Relaxed structures: I4/mmm In(101) on P-6m2 WN(10-12)

7 cells of In(101) on 4 of WN(10-12), with [10-1] along [1-210]; the film is strained by −1.3% and −1.3% in the plane and +2.3% along its normal. The learned potential PET-MAD placed the film on the substrate, for up to three pairs of terminations. DFT then relaxed up to 6 Å on each side of the interface, with the rest of the substrate held and the rest of the film rigid, and the same atoms of each slab alone.

The interface (In35N40W40), relaxed in r2SCAN+rVV10:
115
Lattice="-5.6898 0 0 -2.8449 -11.4226 0 0 0 38.4" pbc="T T F"
N -5.688 -6.648 6.793
N -2.844 -6.648 6.793
N -5.688 -0.937 6.793
N -2.844 -0.937 6.793
W -7.109 -7.772 7.527
W -4.264 -7.772 7.527
W -4.264 -2.06 7.527
W -1.419 -2.06 7.527
N -7.111 -9.868 7.955
N -4.266 -9.868 7.955
N -4.266 -4.157 7.955
N -1.421 -4.157 7.955
W -5.688 -11.269 8.582
W -2.843 -11.269 8.582
W -5.688 -5.557 8.582
W -2.843 -5.557 8.582
N -5.686 -7.759 9.156
N -2.841 -7.759 9.156
N -5.686 -2.048 9.156
N -2.841 -2.048 9.156
W -7.109 -9.194 9.927
W -4.265 -9.194 9.927
W -4.265 -3.483 9.927
W -1.42 -3.483 9.927
N -7.112 -11.304 10.262
N -4.268 -11.304 10.262
N -4.268 -5.593 10.262
N -1.423 -5.593 10.262
W -5.689 -7.015 11.132
W -2.844 -7.015 11.132
W -5.689 -1.304 11.132
W -2.844 -1.304 11.132
N -5.69 -9.19 11.548
N -2.845 -9.19 11.548
N -5.69 -3.479 11.548
N -2.845 -3.479 11.548
W -7.112 -10.628 12.369
W -4.267 -10.628 12.369
W -4.267 -4.917 12.369
W -1.422 -4.917 12.369
N -7.112 -7.064 12.784
N -4.267 -7.064 12.784
N -4.267 -1.353 12.784
N -1.422 -1.353 12.784
W -5.68 -8.488 13.596
W -2.858 -8.492 13.594
W -5.678 -2.788 13.603
W -2.857 -2.785 13.604
N -5.691 -10.673 14.05
N -2.852 -10.674 14.052
N -5.693 -4.971 14.07
N -2.851 -4.966 14.068
W -4.272 -0.686 14.846
W -1.425 -0.691 14.849
W -7.117 -6.393 14.867
W -4.271 -6.396 14.871
N -7.116 -8.523 15.216
N -4.27 -8.518 15.248
N -1.427 -2.825 15.24
N -4.272 -2.813 15.277
W -5.696 -9.926 16.094
W -2.848 -9.925 16.097
W -5.695 -4.223 16.115
W -2.853 -4.221 16.118
N -5.692 -6.393 16.524
N -2.849 -6.393 16.519
N -5.695 -0.68 16.493
N -2.847 -0.679 16.49
W -7.116 -7.807 17.324
W -1.43 -2.081 17.329
W -4.272 -7.794 17.364
W -4.276 -2.08 17.352
N -7.113 -9.905 17.654
N -4.273 -9.867 17.655
N -4.278 -4.161 17.686
N -1.428 -4.172 17.678
W -5.681 -11.356 18.49
W -2.831 -11.351 18.49
W -5.67 -5.655 18.539
W -2.87 -5.652 18.533
In -7.132 -7.989 20.131
In -1.407 -1.88 20.222
In -4.281 -7.154 20.539
In -4.272 -3.81 20.507
In -4.249 -10.139 20.766
In -4.258 -0.678 20.8
In -1.426 -4.841 20.898
In -7.115 -8.683 23.07
In -1.42 -2.116 23.312
In -4.278 -7.017 23.513
In -4.252 -3.704 23.545
In -4.263 -10.229 23.665
In -1.417 -5.471 23.683
In -4.257 -0.423 23.654
In -8.091 -10.226 26.259
In -5.247 -8.594 26.259
In -2.402 -6.962 26.259
In -5.247 -5.331 26.259
In -2.402 -3.699 26.259
In -5.247 -2.067 26.259
In -2.402 -0.435 26.259
In -6.214 -10.235 28.944
In -3.369 -8.603 28.944
In -6.214 -6.971 28.944
In -3.369 -5.339 28.944
In -6.214 -3.707 28.944
In -3.369 -2.076 28.944
In -0.524 -0.444 28.944
In -4.33 -10.22 31.678
In -7.175 -8.588 31.678
In -4.33 -6.957 31.678
In -1.485 -5.325 31.678
In -4.33 -3.693 31.678
In -1.485 -2.061 31.678
In -4.33 -0.429 31.678

The strained slab of I4/mmm In(101) alone (In35), relaxed in r2SCAN+rVV10:
35
Lattice="-5.6898 0 0 -2.8449 -11.4226 0 0 0 24" pbc="T T F"
In -6.164 -10.256 6.396
In -3.319 -8.624 6.396
In -6.164 -6.992 6.396
In -3.319 -5.36 6.396
In -6.164 -3.728 6.396
In -3.319 -2.096 6.396
In -0.474 -0.465 6.396
In -4.241 -10.283 9.2
In -7.086 -8.651 9.2
In -4.241 -7.019 9.2
In -1.396 -5.388 9.2
In -4.241 -3.756 9.2
In -1.396 -2.124 9.2
In -4.241 -0.492 9.2
In -8.068 -10.302 11.993
In -5.223 -8.671 11.993
In -2.378 -7.039 11.993
In -5.223 -5.407 11.993
In -2.378 -3.775 11.993
In -5.223 -2.143 11.993
In -2.378 -0.511 11.993
In -6.191 -10.311 14.679
In -3.346 -8.679 14.679
In -6.191 -7.047 14.679
In -3.346 -5.416 14.679
In -6.191 -3.784 14.679
In -3.346 -2.152 14.679
In -0.501 -0.52 14.679
In -4.307 -10.296 17.413
In -7.152 -8.665 17.413
In -4.307 -7.033 17.413
In -1.462 -5.401 17.413
In -4.307 -3.769 17.413
In -1.462 -2.138 17.413
In -4.307 -0.506 17.413
